Relaxed structures from a DFT study of Ge on Mo's site at the 1/2⟨111⟩ screw dislocation in Mo (Im-3m)

They can include metastable forms and reference structures, such as a clean host or a free molecule. Learned potentials proposed many of the starting structures, and made any amorphous part.

The defect in the dipole's cell (GeMo692), relaxed in PBEsol with the first 510 atoms held:
693
Lattice="26.8772 -24.396 1.3538 26.8772 24.396 -1.3538 0 0 8.1315" pbc="T T T"
Mo 27.551 21.079 -1.038
Mo 37.763 12.198 -0.619
Mo 18.612 9.994 -0.378
Mo 33.944 9.976 -0.445
Mo 33.944 14.419 -0.445
Mo 18.619 5.584 -0.28
Mo 22.465 7.778 -0.258
Mo 30.125 7.75 -0.296
Mo 26.304 9.98 -0.275
Mo 22.466 12.197 -0.3
Mo 30.128 12.197 -0.337
Mo 26.304 14.414 -0.275
Mo 22.464 16.616 -0.258
Mo 30.125 16.645 -0.294
Mo 30.104 3.303 -0.164
Mo 26.291 5.543 -0.197
Mo 26.291 18.851 -0.195
Mo 30.104 21.093 -0.162
Mo 18.591 1.157 -0.052
Mo 9.552 3.385 -0.087
Mo 22.445 3.35 -0.132
Mo 26.25 1.105 -0.048
Mo 26.25 23.29 -0.046
Mo 9.573 7.785 0.066
Mo 18.54 -3.298 0.217
Mo 14.756 -1.093 0.219
Mo 40.31 7.77 0.152
Mo 13.46 5.582 0.335
Mo 13.452 9.99 0.295
Mo 36.489 9.981 0.348
Mo 36.489 14.414 0.348
Mo 4.481 -1.073 0.375
Mo 50.574 -1.123 0.409
Mo 14.707 -5.544 0.492
Mo 8.275 1.167 0.533
Mo 17.328 7.789 0.514
Mo 32.672 7.75 0.537
Mo 32.672 12.197 0.495
Mo 32.671 16.646 0.538
Mo 4.43 3.369 0.609
Mo 21.183 9.991 0.593
Mo 28.854 9.975 0.601
Mo 25.027 12.197 0.622
Mo 21.183 14.403 0.593
Mo 28.854 14.42 0.602
Mo 10.887 -7.77 0.749
Mo 13.476 1.164 0.683
Mo 17.332 3.379 0.684
Mo 28.844 5.531 0.683
Mo 46.68 5.524 0.719
Mo 21.181 5.573 0.682
Mo 25.023 7.767 0.661
Mo 25.022 16.627 0.661
Mo 28.843 18.864 0.685
Mo 10.882 -3.336 0.824
Mo 28.804 1.088 0.845
Mo 24.998 3.333 0.777
Mo 8.274 5.585 0.841
Mo 24.997 21.062 0.779
Mo 24.946 -1.106 0.948
Mo 21.143 1.14 0.86
Mo 42.856 7.758 0.922
Mo 7.066 -5.528 0.996
Mo 17.288 -1.068 1.019
Mo 24.905 -18.852 1.096
Mo 24.905 -5.544 1.097
Mo 21.092 -3.304 1.065
Mo 12.16 3.405 1.129
Mo 12.16 7.783 1.13
Mo 39.037 9.986 1.128
Mo 32.578 -18.811 1.182
Mo 21.071 -16.646 1.194
Mo 28.732 -16.617 1.158
Mo 24.893 -14.415 1.175
Mo 21.069 -12.198 1.237
Mo 28.731 -12.198 1.2
Mo 24.893 -9.98 1.175
Mo 21.071 -7.75 1.196
Mo 28.732 -7.779 1.159
Mo 7.031 -1.067 1.238
Mo 17.253 -14.42 1.345
Mo 32.585 -14.402 1.279
Mo 17.252 -9.977 1.346
Mo 17.254 -5.528 1.26
Mo 35.217 7.758 1.334
Mo 16.033 9.992 1.327
Mo 35.216 12.198 1.302
Mo 35.217 16.638 1.335
Mo 13.438 -3.337 1.432
Mo 3.176 1.141 1.397
Mo 49.269 1.088 1.41
Mo 16.046 5.584 1.418
Mo 31.4 9.973 1.448
Mo 31.4 14.422 1.449
Mo 13.434 -12.198 1.52
Mo 13.433 -7.771 1.506
Mo 31.394 5.524 1.536
Mo 19.9 7.787 1.502
Mo 23.747 9.985 1.53
Mo 19.897 12.197 1.456
Mo 27.58 12.197 1.513
Mo 23.747 14.409 1.53
Mo 31.394 18.871 1.538
Mo 10.846 1.166 1.581
Mo 6.988 3.379 1.576
Mo 19.891 3.368 1.649
Mo 23.737 5.558 1.61
Mo 27.576 7.757 1.552
Mo 27.576 16.637 1.553
Mo 23.736 18.836 1.611
Mo 16.045 1.166 1.726
Mo 27.551 3.316 1.671
Mo 27.551 21.079 1.672
Mo 27.5 -23.273 1.845
Mo 9.613 -5.544 1.763
Mo 27.5 -1.123 1.845
Mo 23.697 1.122 1.766
Mo 23.645 -21.079 1.938
Mo 23.645 -3.317 1.94
Mo 19.838 -1.074 1.882
Mo 10.861 5.582 1.923
Mo 41.585 9.981 1.909
Mo 27.46 -18.837 2
Mo 27.46 -5.559 2.001
Mo 5.78 -3.297 2.04
Mo 9.564 -1.092 2.039
Mo 23.621 -16.638 2.058
Mo 31.297 -16.608 2.109
Mo 27.449 -14.409 2.081
Mo 23.616 -12.198 2.098
Mo 27.449 -9.986 2.081
Mo 23.62 -7.758 2.059
Mo 19.802 -5.525 2.075
Mo 15.989 -3.308 2.129
Mo 37.763 7.77 2.105
Mo 37.763 12.198 2.091
Mo 19.796 -14.423 2.162
Mo 31.3 -12.198 2.155
Mo 19.796 -9.974 2.163
Mo 1.927 -1.089 2.201
Mo 14.747 7.785 2.193
Mo 35.164 -14.403 2.285
Mo 15.981 -12.198 2.309
Mo 15.98 -7.759 2.277
Mo 51.823 1.105 2.303
Mo 5.729 1.157 2.31
Mo 14.768 3.384 2.347
Mo 18.612 9.994 2.332
Mo 33.944 9.976 2.265
Mo 33.944 14.419 2.266
Mo 47.969 3.303 2.419
Mo 18.619 5.584 2.431
Mo 30.125 7.75 2.415
Mo 26.304 9.98 2.436
Mo 22.466 12.197 2.411
Mo 30.128 12.197 2.373
Mo 26.304 14.414 2.436
Mo 30.125 16.645 2.417
Mo 12.16 -9.986 2.483
Mo 12.16 -5.555 2.483
Mo 12.159 -1.109 2.486
Mo 30.104 3.303 2.546
Mo 26.291 5.543 2.514
Mo 22.465 7.778 2.452
Mo 22.464 16.616 2.452
Mo 26.291 18.851 2.515
Mo 30.104 21.093 2.549
Mo 9.552 3.385 2.624
Mo 22.445 3.35 2.579
Mo 26.25 1.105 2.663
Mo 18.591 1.157 2.659
Mo 26.25 23.29 2.665
Mo 26.199 -21.062 2.832
Mo 8.331 -3.307 2.838
Mo 26.198 -3.333 2.834
Mo 22.392 -1.089 2.766
Mo 9.573 7.785 2.777
Mo 22.353 -18.865 2.926
Mo 30.016 -18.822 2.929
Mo 26.174 -16.628 2.949
Mo 26.174 -7.768 2.95
Mo 22.352 -5.531 2.928
Mo 18.54 -3.298 2.928
Mo 14.756 -1.093 2.93
Mo 40.31 7.77 2.862
Mo 22.342 -14.42 3.009
Mo 30.013 -14.404 3.018
Mo 26.17 -12.198 2.989
Mo 22.342 -9.975 3.01
Mo 30.013 -9.992 3.018
Mo 13.46 5.582 3.046
Mo 13.452 9.99 3.005
Mo 18.525 -16.647 3.072
Mo 33.869 -16.606 3.099
Mo 18.525 -12.198 3.116
Mo 18.525 -7.75 3.074
Mo 4.481 -1.073 3.086
Mo 50.574 -1.123 3.12
Mo 36.489 9.981 3.058
Mo 36.489 14.414 3.059
Mo 14.707 -5.544 3.203
Mo 8.275 1.167 3.243
Mo 17.328 7.789 3.224
Mo 32.672 7.75 3.247
Mo 32.672 12.197 3.205
Mo 32.671 16.646 3.249
Mo 37.745 -14.406 3.317
Mo 14.708 -9.982 3.263
Mo 4.43 3.369 3.32
Mo 21.183 9.991 3.303
Mo 28.854 9.975 3.312
Mo 25.027 12.197 3.332
Mo 21.183 14.403 3.303
Mo 28.854 14.42 3.313
Mo 13.476 1.164 3.394
Mo 17.332 3.379 3.394
Mo 28.844 5.531 3.393
Mo 46.68 5.524 3.429
Mo 21.181 5.573 3.393
Mo 25.023 7.767 3.371
Mo 25.022 16.627 3.372
Mo 28.844 18.864 3.396
Mo 10.887 -7.77 3.459
Mo 10.882 -3.336 3.535
Mo 24.998 3.333 3.488
Mo 24.997 21.062 3.489
Mo 21.143 1.14 3.571
Mo 28.804 1.088 3.556
Mo 8.274 5.585 3.552
Mo 42.856 7.758 3.633
Mo 28.753 -21.045 3.743
Mo 7.066 -5.528 3.707
Mo 17.288 -1.068 3.73
Mo 24.946 -1.106 3.658
Mo 24.905 -18.852 3.806
Mo 24.905 -5.544 3.808
Mo 21.092 -3.304 3.775
Mo 12.16 3.405 3.839
Mo 12.16 7.783 3.84
Mo 39.037 9.986 3.839
Mo 32.578 -18.811 3.893
Mo 21.071 -16.646 3.905
Mo 28.732 -16.617 3.869
Mo 24.893 -14.415 3.885
Mo 21.069 -12.198 3.948
Mo 28.731 -12.198 3.911
Mo 24.893 -9.98 3.886
Mo 21.071 -7.75 3.906
Mo 28.732 -7.779 3.869
Mo 7.031 -1.067 3.949
Mo 32.585 -14.402 3.989
Mo 17.254 -5.528 3.97
Mo 35.217 7.758 4.045
Mo 16.033 9.992 4.037
Mo 35.216 12.198 4.013
Mo 35.217 16.638 4.045
Mo 17.253 -14.42 4.055
Mo 17.253 -9.977 4.056
Mo 13.438 -3.337 4.143
Mo 3.176 1.141 4.108
Mo 49.269 1.088 4.12
Mo 16.046 5.584 4.129
Mo 13.434 -12.198 4.23
Mo 13.433 -7.771 4.217
Mo 31.394 5.524 4.246
Mo 19.9 7.787 4.213
Mo 23.747 9.985 4.24
Mo 31.4 9.973 4.158
Mo 19.897 12.197 4.166
Mo 27.58 12.197 4.223
Mo 23.747 14.409 4.24
Mo 31.4 14.422 4.159
Mo 31.394 18.871 4.248
Mo 10.846 1.166 4.292
Mo 6.988 3.379 4.286
Mo 23.737 5.558 4.321
Mo 27.576 7.757 4.262
Mo 27.576 16.637 4.264
Mo 23.736 18.836 4.321
Mo 16.045 1.166 4.437
Mo 27.551 3.316 4.381
Mo 19.891 3.368 4.359
Mo 27.551 21.079 4.383
Mo 9.613 -5.544 4.473
Mo 23.697 1.122 4.476
Mo 27.5 -23.273 4.556
Mo 23.645 -21.079 4.649
Mo 19.838 -1.074 4.593
Mo 27.5 -1.123 4.556
Mo 10.861 5.582 4.634
Mo 41.585 9.981 4.619
Mo 27.46 -18.837 4.71
Mo 27.46 -5.559 4.711
Mo 23.645 -3.317 4.651
Mo 9.564 -1.092 4.749
Mo 23.621 -16.638 4.768
Mo 31.297 -16.608 4.82
Mo 27.449 -14.409 4.792
Mo 23.616 -12.198 4.809
Mo 27.449 -9.986 4.792
Mo 23.62 -7.758 4.77
Mo 19.802 -5.525 4.785
Mo 5.78 -3.298 4.751
Mo 15.989 -3.308 4.839
Mo 37.763 7.77 4.815
Mo 37.763 12.198 4.802
Mo 19.796 -14.423 4.873
Mo 31.3 -12.198 4.865
Mo 19.796 -9.974 4.874
Mo 1.927 -1.089 4.911
Mo 14.747 7.785 4.903
Mo 35.164 -14.403 4.996
Mo 15.981 -12.198 5.019
Mo 15.98 -7.759 4.987
Mo 51.823 1.105 5.013
Mo 5.729 1.157 5.021
Mo 18.612 9.994 5.043
Mo 33.944 9.976 4.976
Mo 33.944 14.419 4.976
Mo 47.969 3.303 5.129
Mo 14.768 3.384 5.058
Mo 18.619 5.584 5.141
Mo 30.125 7.75 5.125
Mo 26.304 9.98 5.146
Mo 22.466 12.197 5.121
Mo 30.128 12.197 5.084
Mo 26.304 14.414 5.146
Mo 30.125 16.645 5.127
Mo 12.16 -9.986 5.193
Mo 12.16 -5.555 5.193
Mo 12.159 -1.109 5.196
Mo 26.291 5.543 5.224
Mo 22.465 7.778 5.163
Mo 22.464 16.616 5.163
Mo 26.291 18.851 5.226
Mo 30.104 3.303 5.257
Mo 9.552 3.385 5.334
Mo 22.445 3.35 5.289
Mo 30.104 21.093 5.259
Mo 26.25 1.105 5.373
Mo 18.591 1.157 5.369
Mo 26.25 23.29 5.375
Mo 26.199 -21.062 5.543
Mo 8.331 -3.307 5.549
Mo 26.198 -3.333 5.544
Mo 22.392 -1.089 5.476
Mo 9.573 7.785 5.487
Mo 22.353 -18.865 5.636
Mo 30.016 -18.822 5.64
Mo 22.352 -5.531 5.639
Mo 18.54 -3.298 5.638
Mo 14.756 -1.093 5.64
Mo 40.31 7.77 5.573
Mo 26.174 -16.628 5.66
Mo 22.342 -14.42 5.719
Mo 30.013 -14.404 5.729
Mo 26.17 -12.198 5.7
Mo 22.342 -9.975 5.72
Mo 30.013 -9.992 5.729
Mo 26.174 -7.768 5.661
Mo 13.452 9.99 5.716
Mo 18.525 -16.647 5.783
Mo 33.869 -16.606 5.809
Mo 18.525 -12.198 5.827
Mo 18.525 -7.75 5.785
Mo 4.481 -1.073 5.796
Mo 50.574 -1.123 5.83
Mo 13.46 5.582 5.756
Mo 36.489 9.981 5.769
Mo 36.489 14.414 5.769
Mo 14.707 -5.544 5.913
Mo 17.328 7.789 5.935
Mo 32.672 12.197 5.916
Mo 37.745 -14.406 6.027
Mo 14.708 -9.982 5.973
Mo 8.275 1.167 5.954
Mo 4.43 3.369 6.03
Mo 32.672 7.75 5.958
Mo 21.183 9.991 6.014
Mo 28.854 9.975 6.022
Mo 25.027 12.197 6.043
Mo 21.183 14.403 6.014
Mo 28.854 14.42 6.024
Mo 32.671 16.646 5.96
Mo 13.476 1.164 6.105
Mo 17.332 3.379 6.105
Mo 28.844 5.531 6.104
Mo 46.68 5.524 6.14
Mo 21.181 5.573 6.103
Mo 25.023 7.767 6.082
Mo 25.022 16.627 6.083
Mo 28.844 18.864 6.107
Mo 10.887 -7.77 6.17
Mo 10.882 -3.336 6.245
Mo 24.998 3.333 6.198
Mo 24.997 21.062 6.2
Mo 21.143 1.14 6.281
Mo 28.804 1.088 6.266
Mo 8.274 5.585 6.262
Mo 42.856 7.758 6.343
Mo 7.066 -5.528 6.417
Mo 17.288 -1.068 6.44
Mo 24.946 -1.106 6.369
Mo 28.753 -21.045 6.454
Mo 24.905 -18.852 6.517
Mo 24.905 -5.544 6.518
Mo 21.092 -3.304 6.486
Mo 39.037 9.986 6.549
Mo 32.578 -18.811 6.603
Mo 21.071 -16.646 6.615
Mo 28.732 -16.617 6.579
Mo 24.893 -14.415 6.596
Mo 28.731 -12.198 6.621
Mo 24.893 -9.98 6.596
Mo 21.071 -7.75 6.617
Mo 28.732 -7.779 6.58
Mo 12.16 3.405 6.55
Mo 12.16 7.783 6.551
Mo 32.585 -14.402 6.7
Mo 21.069 -12.198 6.658
Mo 17.254 -5.528 6.681
Mo 7.031 -1.067 6.659
Mo 16.033 9.992 6.748
Mo 35.216 12.198 6.724
Mo 17.253 -14.42 6.766
Mo 17.253 -9.977 6.767
Mo 3.176 1.141 6.819
Mo 49.269 1.088 6.83
Mo 16.046 5.584 6.839
Mo 35.217 7.758 6.756
Mo 35.217 16.638 6.756
Mo 13.434 -12.198 6.941
Mo 13.433 -7.771 6.927
Mo 13.438 -3.337 6.854
Mo 19.9 7.787 6.924
Mo 31.4 9.973 6.869
Mo 19.897 12.197 6.877
Mo 27.58 12.197 6.934
Mo 31.4 14.422 6.87
Mo 10.846 1.166 7.003
Mo 6.988 3.379 6.997
Mo 31.394 5.524 6.957
Mo 23.737 5.558 7.032
Mo 27.576 7.757 6.973
Mo 23.747 9.985 6.951
Mo 23.747 14.409 6.951
Mo 27.576 16.637 6.974
Mo 23.736 18.836 7.032
Mo 31.394 18.871 6.959
Mo 16.045 1.166 7.148
Mo 27.551 3.316 7.092
Mo 19.891 3.368 7.07
Mo 9.613 -5.544 7.184
Mo 23.697 1.122 7.187
Mo 27.5 -23.273 7.266
Mo 19.838 -1.074 7.304
Mo 27.5 -1.123 7.266
Mo 10.861 5.582 7.345
Mo 41.585 9.981 7.329
Mo 23.645 -21.079 7.359
Mo 27.46 -18.837 7.421
Mo 27.46 -5.559 7.421
Mo 23.645 -3.317 7.361
Mo 23.621 -16.638 7.479
Mo 31.297 -16.608 7.53
Mo 27.449 -14.409 7.502
Mo 23.616 -12.198 7.519
Mo 27.449 -9.986 7.502
Mo 23.62 -7.758 7.48
Mo 19.802 -5.525 7.496
Mo 5.78 -3.297 7.462
Mo 15.989 -3.308 7.55
Mo 9.564 -1.092 7.46
Mo 37.763 7.77 7.526
Mo 19.796 -14.423 7.583
Mo 31.3 -12.198 7.575
Mo 19.796 -9.974 7.584
Mo 1.927 -1.089 7.622
Mo 14.747 7.785 7.614
Mo 35.164 -14.403 7.705
Mo 15.981 -12.198 7.729
Mo 15.98 -7.759 7.698
Mo 51.823 1.105 7.724
Mo 5.729 1.157 7.732
Mo 47.969 3.303 7.84
Mo 14.768 3.384 7.769
Mo 12.16 -9.986 7.904
Mo 12.16 -5.555 7.904
Mo 12.159 -1.109 7.907
Mo 22.392 -1.089 8.187
Mo 26.199 -21.062 8.253
Mo 22.353 -18.865 8.346
Mo 22.352 -5.531 8.349
Mo 8.33 -3.307 8.26
Mo 26.198 -3.333 8.254
Mo 30.016 -18.822 8.35
Mo 26.174 -16.628 8.37
Mo 22.342 -14.42 8.429
Mo 30.013 -14.404 8.439
Mo 26.17 -12.198 8.41
Mo 22.342 -9.975 8.43
Mo 30.013 -9.992 8.439
Mo 26.174 -7.768 8.371
Mo 18.525 -16.647 8.493
Mo 33.869 -16.606 8.519
Mo 18.525 -12.198 8.537
Mo 18.525 -7.75 8.495
Mo 37.745 -14.406 8.737
Mo 14.708 -9.982 8.684
Mo 28.753 -21.045 9.164
Mo 14.743 12.196 -0.548
Mo 18.612 14.402 -0.376
Mo 44.131 5.527 -0.094
Mo 37.754 -1.193 0.14
Mo 40.311 3.337 0.08
Mo 33.876 -3.381 0.202
Mo 46.758 -3.369 0.303
Mo 42.91 -1.158 0.395
Mo 36.49 5.544 0.405
Mo 46.712 1.072 0.531
Mo 17.322 12.197 0.468
Mo 37.743 -9.994 0.605
Mo 37.744 -5.629 0.572
Mo 36.453 1.083 0.664
Mo 32.657 3.297 0.679
Mo 21.178 18.823 0.687
Mo 41.628 -7.792 0.84
Mo 42.867 3.307 0.776
Mo 32.615 -1.159 0.937
Mo 41.658 -3.379 1.031
Mo 28.755 -3.349 1.028
Mo 45.491 -5.583 1.081
Mo 39.031 1.111 1.127
Mo 39.036 5.557 1.127
Mo 32.583 -5.583 1.171
Mo 36.5 -3.387 1.205
Mo 49.32 -3.35 1.226
Mo 32.584 -9.994 1.276
Mo 45.462 -1.158 1.314
Mo 16.035 14.403 1.329
Mo 36.454 -12.199 1.449
Mo 36.448 -7.795 1.416
Mo 35.208 3.307 1.476
Mo 19.898 16.61 1.507
Mo 41.63 1.105 1.585
Mo 45.417 3.297 1.575
Mo 40.33 -9.994 1.651
Mo 40.344 -5.578 1.698
Mo 31.362 1.072 1.722
Mo 44.203 -7.789 1.873
Mo 35.168 -1.169 1.858
Mo 41.584 5.545 1.85
Mo 31.314 -3.368 1.952
Mo 31.298 -7.786 2.106
Mo 44.196 -3.377 2.055
Mo 40.383 -1.111 2.145
Mo 35.16 -5.581 2.177
Mo 48.017 -1.142 2.219
Mo 37.759 3.337 2.172
Mo 14.742 12.195 2.16
Mo 35.159 -9.996 2.284
Mo 33.944 5.526 2.349
Mo 18.615 14.4 2.332
Mo 44.164 1.069 2.385
Mo 39.037 -12.199 2.483
Mo 39.042 -7.788 2.485
Mo 39.063 -3.396 2.503
Mo 33.915 1.066 2.576
Mo 44.131 5.528 2.617
Mo 30.057 -1.14 2.743
Mo 42.927 -5.587 2.791
Mo 40.317 3.343 2.791
Mo 30.018 -5.573 2.923
Mo 33.891 -3.379 2.895
Mo 37.73 -1.145 2.854
Mo 46.762 -3.368 3.016
Mo 33.875 -12.197 3.142
Mo 33.871 -7.788 3.088
Mo 42.925 -1.158 3.113
Mo 36.49 5.545 3.115
Mo 46.714 1.072 3.243
Mo 17.321 12.198 3.179
Mo 37.743 -9.99 3.314
Mo 37.74 -5.582 3.268
Mo 36.446 1.092 3.376
Mo 32.656 3.297 3.39
Mo 21.178 18.822 3.399
Mo 41.619 -7.777 3.546
Mo 42.866 3.31 3.49
Mo 32.614 -1.161 3.648
Mo 41.641 -3.375 3.736
Mo 28.755 -3.35 3.739
Mo 45.488 -5.58 3.792
Mo 39.037 1.13 3.838
Mo 39.037 5.555 3.839
Mo 32.586 -5.579 3.882
Mo 36.433 -3.376 3.938
Mo 49.318 -3.351 3.936
Mo 32.582 -9.995 3.989
Mo 45.46 -1.161 4.026
Mo 16.037 14.4 4.037
Mo 36.455 -7.777 4.128
Mo 36.455 -12.2 4.161
Mo 35.208 3.31 4.185
Mo 19.898 16.609 4.215
Mo 41.628 1.092 4.297
Mo 45.417 3.296 4.285
Mo 40.331 -9.989 4.361
Mo 40.333 -5.582 4.406
Mo 31.36 1.072 4.432
Mo 44.202 -7.789 4.586
Mo 35.149 -1.157 4.561
Mo 41.584 5.545 4.562
Mo 31.311 -3.367 4.659
Mo 31.298 -7.785 4.815
Mo 44.182 -3.379 4.779
Mo 40.344 -1.145 4.816
Mo 35.146 -5.586 4.883
Mo 48.017 -1.141 4.932
Mo 37.758 3.344 4.884
Mo 14.742 12.196 4.872
Mo 35.162 -9.993 4.992
Mo 18.613 14.401 5.045
Mo 44.159 1.066 5.098
Mo 33.943 5.528 5.059
Mo 39.037 -12.199 5.192
Mo 39.032 -7.789 5.188
Mo 39.011 -3.394 5.172
Mo 33.91 1.07 5.289
Mo 44.13 5.526 5.328
Mo 42.913 -5.582 5.496
Mo 30.057 -1.141 5.455
Mo 37.691 -1.11 5.525
Mo 40.316 3.337 5.504
Mo 30.018 -5.572 5.634
Mo 33.877 -3.377 5.618
Mo 46.759 -3.369 5.723
Mo 33.87 -7.789 5.801
Mo 42.907 -1.169 5.815
Mo 36.489 5.545 5.826
Mo 33.875 -12.198 5.853
Mo 17.323 12.195 5.89
Mo 37.744 -9.994 6.024
Mo 37.73 -5.579 5.976
Mo 46.711 1.071 5.953
Mo 36.445 1.107 6.088
Mo 32.656 3.297 6.1
Mo 21.178 18.823 6.108
Mo 42.866 3.307 6.2
Mo 41.626 -7.795 6.258
Mo 28.753 -3.349 6.449
Mo 32.612 -1.158 6.36
Mo 45.49 -5.584 6.503
Mo 41.573 -3.386 6.469
Mo 39.042 1.112 6.547
Mo 39.037 5.557 6.55
Mo 32.582 -5.583 6.592
Mo 36.416 -3.38 6.642
Mo 49.317 -3.35 6.647
Mo 32.584 -9.993 6.697
Mo 45.459 -1.159 6.737
Mo 16.033 14.404 6.749
Mo 36.446 -7.792 6.834
Mo 36.455 -12.199 6.87
Mo 35.207 3.308 6.899
Mo 19.899 16.609 6.927
Mo 41.621 1.081 7.008
Mo 45.417 3.297 6.996
Mo 40.331 -9.994 7.069
Mo 40.327 -5.629 7.102
Mo 31.362 1.072 7.143
Mo 44.202 -7.789 7.292
Mo 35.164 -1.157 7.279
Mo 41.583 5.544 7.272
Mo 31.315 -3.368 7.371
Mo 31.297 -7.786 7.526
Mo 44.198 -3.382 7.471
Mo 40.317 -1.193 7.532
Mo 35.149 -5.588 7.599
Mo 48.017 -1.142 7.641
Mo 37.763 3.338 7.596
Mo 35.163 -9.992 7.703
Mo 44.158 1.065 7.804
Mo 33.943 5.527 7.77
Mo 39.037 -12.2 7.903
Mo 39.037 -7.81 7.903
Ge 39.036 -3.49 7.904
Mo 33.916 1.066 8.001
Mo 42.923 -5.588 8.206
Mo 30.058 -1.141 8.165
Mo 30.018 -5.573 8.345
Mo 33.871 -7.789 8.513
Mo 33.874 -12.2 8.563
